Relaxed structures: P21/c Pb2O3(100) on Pnma CaSnO3(001)

1 cell of Pb2O3(100) on 1 of CaSnO3(001), with [010] along [100]; the film is strained by +0.8% and +0.4% in the plane and −0.3% along its normal. The learned potential PET-MAD placed the film on the substrate, for up to three pairs of terminations. DFT then relaxed up to 6 Å on each side of the interface, with the rest of the substrate held and the rest of the film rigid, and the same atoms of each slab alone.

The interface (14 Ca, 90 O, 32 Pb and 14 Sn atoms), relaxed in r2SCAN+rVV10:
150
Lattice="5.6828 0 0 0 7.8854 0 0 0 60.48" pbc="T T F"
O 1.856 0.077 7.125
O 1.857 3.865 7.125
O 5.346 5.914 7.339
Ca 2.968 5.916 7.605
Ca 2.935 1.973 7.874
O 5.314 1.972 8.135
Sn 0.146 4.022 8.069
Sn 0.145 7.806 8.067
O 3.999 4.301 9.052
O 4.001 7.527 9.052
O 1.009 4.285 9.864
O 1.01 7.541 9.863
O 2.567 1.97 10.146
Sn 2.828 3.944 10.738
Sn 2.829 7.883 10.738
Ca 0.265 1.972 10.833
Ca 5.336 5.914 10.752
O 3.052 5.915 11.312
O 4.504 0.44 11.865
O 4.503 3.503 11.865
O 1.7 0.425 12.432
O 1.7 3.517 12.432
O 0.218 5.914 12.949
Ca 3.147 1.971 13.442
Sn 0 0 13.519
Sn 0 3.943 13.519
Ca 2.535 5.914 13.596
O 5.465 1.971 14.089
O 3.982 4.368 14.606
O 3.982 7.46 14.606
O 1.141 4.368 15.187
O 1.141 7.46 15.187
O 2.624 1.971 15.704
Ca 5.377 5.914 16.197
Sn 2.841 0 16.274
Sn 2.841 3.943 16.274
Ca 0.306 1.971 16.352
O 3.059 5.914 16.844
O 4.542 0.425 17.361
O 4.542 3.517 17.361
O 1.7 0.425 17.942
O 1.7 3.517 17.942
O 0.218 5.914 18.459
Sn 0 0 19.029
Ca 3.147 1.971 18.952
Sn 0 3.943 19.029
Ca 2.535 5.914 19.107
O 5.465 1.971 19.599
O 3.982 4.368 20.116
O 3.982 7.46 20.116
O 1.187 4.375 20.687
O 1.182 7.466 20.712
O 2.643 1.961 21.25
Ca 5.397 5.911 21.672
Ca 0.382 1.969 21.752
Sn 2.86 3.956 21.825
Sn 2.875 7.875 21.837
O 3.125 5.916 22.453
O 4.723 0.338 22.648
O 4.701 3.583 22.598
O 1.743 3.521 23.511
O 1.838 0.348 23.632
O 0.39 5.905 24.16
Sn 5.586 3.898 24.329
Sn 5.64 0.042 24.371
Ca 2.673 6.027 24.943
O 0.19 1.998 25.096
Ca 2.717 2.062 25.144
O 3.969 4.155 25.404
O 4.114 7.742 25.582
O 1.597 6.152 27.207
O 2.888 2.027 27.39
Pb 5.102 5.332 27.448
Pb 5.021 1.268 27.48
O 0.305 3.441 28.612
O 4.192 7.262 28.659
Pb 2.231 6.49 29.212
Pb 2.198 2.544 29.276
O 3.287 4.499 29.44
O 1.186 0.54 29.544
O 4.07 1.862 30.317
O 0.416 5.798 30.327
Pb 5.096 3.811 30.556
Pb 5.034 7.73 30.593
O 1.347 3.015 31.247
O 3.106 6.943 31.247
O 0.1 0.202 32.498
O 4.373 4.141 32.5
Pb 2.29 0.856 32.642
Pb 2.183 4.792 32.639
Pb 5.026 2.517 34.171
Pb 5.127 6.456 34.171
O 1.535 3.162 34.311
O 2.936 7.105 34.308
O 0.305 0.351 35.54
O 4.169 4.292 35.541
Pb 2.261 3.474 36.271
Pb 2.211 7.415 36.269
O 3.266 1.499 36.421
O 1.206 5.44 36.422
O 0.426 2.824 37.325
O 4.048 6.77 37.324
Pb 5.101 0.852 37.478
Pb 5.055 4.794 37.479
O 1.326 0.029 38.208
O 3.148 3.975 38.209
O 4.373 1.158 39.438
O 0.1 5.104 39.437
Pb 2.183 1.809 39.577
Pb 2.29 5.758 39.58
Pb 5.127 3.473 41.109
Pb 5.026 7.419 41.109
O 1.535 0.179 41.249
O 2.936 4.122 41.246
O 4.169 1.31 42.479
O 0.305 5.253 42.478
Pb 2.261 0.491 43.209
Pb 2.211 4.432 43.207
O 1.206 2.457 43.36
O 3.266 6.401 43.359
O 4.048 3.787 44.262
O 0.426 7.727 44.263
Pb 5.055 1.811 44.417
Pb 5.101 5.754 44.416
O 3.148 0.992 45.148
O 1.326 4.932 45.147
O 0.1 2.121 46.375
O 4.373 6.061 46.376
Pb 2.29 2.775 46.518
Pb 2.183 6.711 46.515
Pb 5.127 0.49 48.047
Pb 5.026 4.436 48.047
O 2.936 1.139 48.185
O 1.535 5.081 48.187
O 0.254 2.267 49.5
O 4.221 6.21 49.499
Pb 2.211 1.511 50.127
Pb 2.263 5.455 50.129
O 3.278 3.461 50.225
O 1.196 7.402 50.229
O 3.94 0.769 51.283
O 0.535 4.714 51.286
Pb 5.069 2.745 51.439
Pb 5.09 6.69 51.44
O 1.402 2.016 52.133
O 3.077 5.957 52.136
O 4.199 3.192 53.222
O 0.273 7.135 53.225
Pb 2.257 0.134 53.328
Pb 2.216 4.075 53.329

The strained slab of P21/c Pb2O3(100) alone (48 O and 32 Pb atoms), relaxed in r2SCAN+rVV10:
80
Lattice="5.6828 0 0 0 7.8854 0 0 0 40.32" pbc="T T F"
Pb 5.132 1.228 7.213
Pb 5.033 5.171 7.213
O 3.135 2.087 7.303
O 1.347 6.03 7.305
O 0.238 3.287 8.383
O 4.243 7.23 8.383
Pb 2.255 2.554 9.07
Pb 2.226 6.498 9.072
O 1.092 0.586 9.215
O 3.387 4.528 9.218
O 4.055 1.84 10.27
O 0.425 5.782 10.271
Pb 5.115 3.784 10.385
Pb 5.049 7.727 10.385
O 1.397 3.039 11.009
O 3.083 6.984 11.009
O 0.103 0.217 12.317
O 4.376 4.157 12.318
Pb 2.293 0.871 12.46
Pb 2.186 4.807 12.457
Pb 5.029 2.532 13.99
Pb 5.13 6.471 13.989
O 1.538 3.177 14.129
O 2.939 7.12 14.127
O 0.308 0.366 15.358
O 4.172 4.308 15.36
Pb 2.264 3.49 16.089
Pb 2.215 7.431 16.087
O 3.269 1.514 16.239
O 1.209 5.456 16.24
O 0.429 2.84 17.144
O 4.051 6.785 17.142
Pb 5.104 0.867 17.296
Pb 5.058 4.809 17.297
O 1.329 0.045 18.027
O 3.151 3.99 18.028
O 4.376 1.174 19.256
O 0.103 5.119 19.255
Pb 2.186 1.824 19.395
Pb 2.293 5.774 19.399
Pb 5.13 3.488 20.927
Pb 5.029 7.434 20.928
O 1.538 0.194 21.067
O 2.939 4.137 21.065
O 4.172 1.325 22.298
O 0.308 5.269 22.296
Pb 2.264 0.507 23.027
Pb 2.215 4.448 23.025
O 1.209 2.473 23.178
O 3.269 6.416 23.177
O 4.051 3.802 24.08
O 0.429 7.742 24.082
Pb 5.058 1.827 24.235
Pb 5.104 5.769 24.234
O 3.151 1.007 24.966
O 1.329 4.947 24.965
O 0.103 2.136 26.193
O 4.376 6.076 26.195
Pb 2.293 2.791 26.337
Pb 2.186 6.727 26.334
Pb 5.13 0.505 27.865
Pb 5.029 4.452 27.866
O 2.939 1.154 28.003
O 1.538 5.097 28.005
O 0.257 2.283 29.318
O 4.224 6.225 29.317
Pb 2.214 1.526 29.945
Pb 2.266 5.47 29.947
O 3.281 3.476 30.044
O 1.2 7.418 30.047
O 3.943 0.785 31.102
O 0.538 4.729 31.104
Pb 5.072 2.76 31.258
Pb 5.093 6.705 31.258
O 1.405 2.031 31.951
O 3.08 5.972 31.954
O 4.202 3.207 33.04
O 0.276 7.15 33.043
Pb 2.261 0.149 33.146
Pb 2.219 4.09 33.147
